Relaxed structures: Fm-3m K2Te(110) on Ama2 Sr2SnS4(100)

3 cells of K2Te(110) on 4 of Sr2SnS4(100), with [1-1-2] along [010]; the film is strained by +3.7% and +3.3% in the plane and −2.5% along its normal. The learned potential PET-MAD placed the film on the substrate, for up to three pairs of terminations. DFT then relaxed up to 6 Å on each side of the interface, with the rest of the substrate held and the rest of the film rigid, and the same atoms of each slab alone.

The interface (42 K, 64 S, 16 Sn, 32 Sr and 21 Te atoms), relaxed in r2SCAN+rVV10:
175
Lattice="-8.4424 5.9473 0 -8.3791 -11.8945 0 0 0 51.84" pbc="T T F"
Sr -12.562 -0.159 6.652
Sr -8.373 5.789 6.652
S -6.984 -5.441 6.829
S -2.794 0.506 6.829
S -13.849 -5.722 6.942
S -9.659 0.226 6.942
S -10.405 -4.54 8.486
S -6.215 1.408 8.486
Sn -12.79 -4.373 8.625
Sn -8.6 1.574 8.625
Sn -10.591 -10.081 8.746
S -10.948 -7.749 8.719
Sn -6.401 -4.133 8.746
S -6.758 -1.802 8.719
S -8.164 -10.266 8.77
S -3.974 -4.319 8.77
S -13.185 -1.981 8.755
S -8.995 3.966 8.755
Sr -7.862 -7.415 8.897
Sr -3.673 -1.468 8.897
Sr -13.872 -7.792 9.152
Sr -9.682 -1.845 9.152
S -13.472 -5.301 10.759
S -7.188 -5.231 10.752
S -9.282 0.646 10.759
S -2.998 0.716 10.752
Sr -8.367 -11.876 11.224
Sr -10.514 -5.875 11.188
Sr -4.177 -5.928 11.224
Sr -6.324 0.072 11.188
S -8.885 -8.558 11.785
S -11.011 -2.611 11.785
S -4.696 -2.611 11.785
S -6.822 3.337 11.785
Sr -10.83 -9.82 13.735
Sn -14.372 -7.433 13.735
Sn -8.056 -7.433 13.735
S -12.021 -6.999 13.735
S -5.705 -6.999 13.735
S -15.458 -5.263 13.735
S -9.142 -5.263 13.735
Sr -12.956 -3.873 13.735
Sr -6.64 -3.873 13.735
Sn -10.182 -1.486 13.735
Sn -3.866 -1.486 13.735
S -7.832 -1.052 13.735
S -1.516 -1.052 13.735
S -11.269 0.684 13.735
S -4.953 0.684 13.735
Sr -8.767 2.074 13.735
S -8.885 -8.558 15.685
S -11.011 -2.611 15.685
S -4.696 -2.611 15.685
S -6.822 3.337 15.685
Sr -10.508 -5.951 16.233
Sr -4.192 -5.951 16.233
Sr -6.319 -0.004 16.233
Sr -0.003 -0.004 16.233
S -13.509 -5.3 16.782
S -7.193 -5.3 16.782
S -9.32 0.647 16.782
S -3.004 0.647 16.782
S -8.194 -10.38 18.732
Sn -10.603 -10.088 18.732
S -10.986 -7.729 18.732
Sr -14.043 -7.557 18.732
Sr -7.727 -7.557 18.732
S -10.32 -4.433 18.732
S -4.005 -4.433 18.732
Sn -12.729 -4.141 18.732
Sn -6.413 -4.141 18.732
S -13.112 -1.781 18.732
S -6.796 -1.781 18.732
Sr -9.854 -1.609 18.732
Sr -3.538 -1.609 18.732
S -6.131 1.514 18.732
Sn -8.54 1.806 18.732
S -8.923 4.166 18.732
S -13.546 -5.316 20.675
S -7.189 -5.322 20.659
S -9.32 0.613 20.666
S -2.998 0.619 20.661
Sr -10.592 -6.035 21.246
Sr -6.255 0.043 21.24
Sr -8.39 -11.872 21.309
Sr -12.557 0.038 21.258
S -10.999 -2.56 21.716
S -4.65 -2.582 21.67
S -9.003 -8.633 21.84
S -6.848 3.374 21.758
Sr -13.198 -3.822 23.34
Sr -6.68 -3.824 23.368
Sr -8.905 1.986 23.372
S -5.792 -6.962 23.604
S -9.149 -5.193 23.647
Sn -8.122 -7.387 23.685
Sn -3.926 -1.56 23.732
S -4.85 0.683 23.728
S -12.199 -7.157 23.81
Sn -10.319 -1.554 23.811
S -7.949 -1.046 23.823
S -1.587 -1.199 23.856
S -11.35 0.617 23.923
Sn -6.196 4.361 23.874
S -15.574 -5.351 24.001
Sr -10.599 -10.032 24.081
S -11.279 -2.934 25.535
S -5.003 -2.681 25.573
S -7.099 2.934 25.616
S -8.903 -8.29 25.744
Sr -10.69 -5.872 25.974
Sr -6.179 0.095 26.178
K -4.612 -6.315 26.403
K -9.996 3.734 27.055
Te -3.588 0.639 28.075
K -5.47 3.679 28.418
K -9.503 -8.743 28.75
Te -11.013 0.79 28.676
K -10.154 -2.533 28.807
K -4.751 -2.612 28.909
Te -11.41 -5.828 28.958
K -5.084 -5.794 31.156
Te -7.321 -2.528 31.172
K -1.033 0.285 31.265
K -5.328 0.576 31.267
Te -7.319 3.507 31.323
Te -7.353 -8.57 31.373
K -13.735 -5.418 31.378
K -9.203 0.587 31.431
K -9.18 -5.579 31.503
K -9.463 -8.495 34.094
Te -11.545 -5.521 34.094
K -13.629 -2.548 34.093
K -9.484 -2.548 34.094
K -5.208 -2.548 34.093
Te -11.566 0.426 34.094
Te -3.145 0.426 34.094
K -9.505 3.399 34.094
K -5.229 3.399 34.093
Te -7.324 -8.495 36.895
K -13.684 -5.521 36.896
K -9.408 -5.522 36.895
K -5.263 -5.521 36.896
Te -7.345 -2.547 36.895
K -9.429 0.426 36.895
K -5.284 0.426 36.896
K -1.008 0.426 36.895
Te -7.366 3.4 36.895
K -9.463 -8.495 39.697
Te -11.545 -5.521 39.697
K -13.629 -2.548 39.697
K -9.484 -2.548 39.697
K -5.208 -2.548 39.697
Te -11.566 0.426 39.697
Te -3.145 0.426 39.697
K -9.505 3.399 39.697
K -5.229 3.399 39.697
K -13.716 -5.52 42.431
K -9.374 -5.519 42.428
K -5.294 -5.52 42.431
K -9.395 0.428 42.428
K -5.316 0.427 42.431
K -0.974 0.428 42.428
Te -7.324 -8.49 42.55
Te -7.346 -2.542 42.55
Te -7.367 3.405 42.55
Te -11.542 -5.514 45.084
Te -11.564 0.433 45.084
Te -3.142 0.433 45.084
K -9.669 -8.491 45.165
K -13.417 -2.544 45.158
K -9.69 -2.543 45.165
K -4.996 -2.544 45.158
K -9.711 3.404 45.165
K -5.017 3.403 45.158

The strained slab of Fm-3m K2Te(110) alone (42 K and 21 Te atoms), relaxed in r2SCAN+rVV10:
63
Lattice="-8.4424 5.9473 0 -8.3791 -11.8945 0 0 0 30.24" pbc="T T F"
K -9.711 -8.526 6.856
Te -11.582 -5.553 6.934
K -13.456 -2.578 6.852
K -9.732 -2.579 6.856
K -5.035 -2.578 6.852
Te -11.603 0.394 6.934
Te -3.182 0.394 6.934
K -9.753 3.368 6.856
K -5.056 3.369 6.852
Te -7.359 -8.528 9.462
Te -7.38 -2.581 9.462
Te -7.401 3.367 9.462
K -13.747 -5.556 9.588
K -9.402 -5.556 9.583
K -5.326 -5.556 9.588
K -9.423 0.391 9.583
K -5.347 0.391 9.588
K -1.002 0.391 9.583
K -9.49 -8.533 12.316
Te -11.572 -5.559 12.316
K -13.656 -2.585 12.316
K -9.511 -2.585 12.316
K -5.235 -2.585 12.316
Te -11.593 0.389 12.316
Te -3.171 0.389 12.316
K -9.532 3.362 12.316
K -5.256 3.362 12.316
Te -7.351 -8.532 15.118
K -13.711 -5.559 15.118
K -9.435 -5.559 15.117
K -5.29 -5.559 15.118
Te -7.372 -2.585 15.118
K -9.456 0.388 15.117
K -5.311 0.388 15.118
K -1.035 0.388 15.117
Te -7.393 3.362 15.118
K -9.49 -8.533 17.92
Te -11.572 -5.559 17.92
K -13.656 -2.585 17.919
K -9.511 -2.585 17.92
K -5.235 -2.585 17.919
Te -11.593 0.389 17.92
Te -3.171 0.389 17.92
K -9.532 3.362 17.92
K -5.256 3.362 17.919
K -13.742 -5.557 20.653
K -9.401 -5.557 20.651
K -5.321 -5.557 20.653
K -9.422 0.39 20.651
K -5.342 0.39 20.653
K -1.001 0.39 20.651
Te -7.351 -8.527 20.773
Te -7.372 -2.58 20.773
Te -7.394 3.367 20.773
Te -11.569 -5.552 23.307
Te -11.59 0.395 23.307
Te -3.169 0.395 23.307
K -9.695 -8.528 23.388
K -13.444 -2.581 23.381
K -9.717 -2.581 23.388
K -5.022 -2.581 23.381
K -9.738 3.366 23.388
K -5.043 3.366 23.381
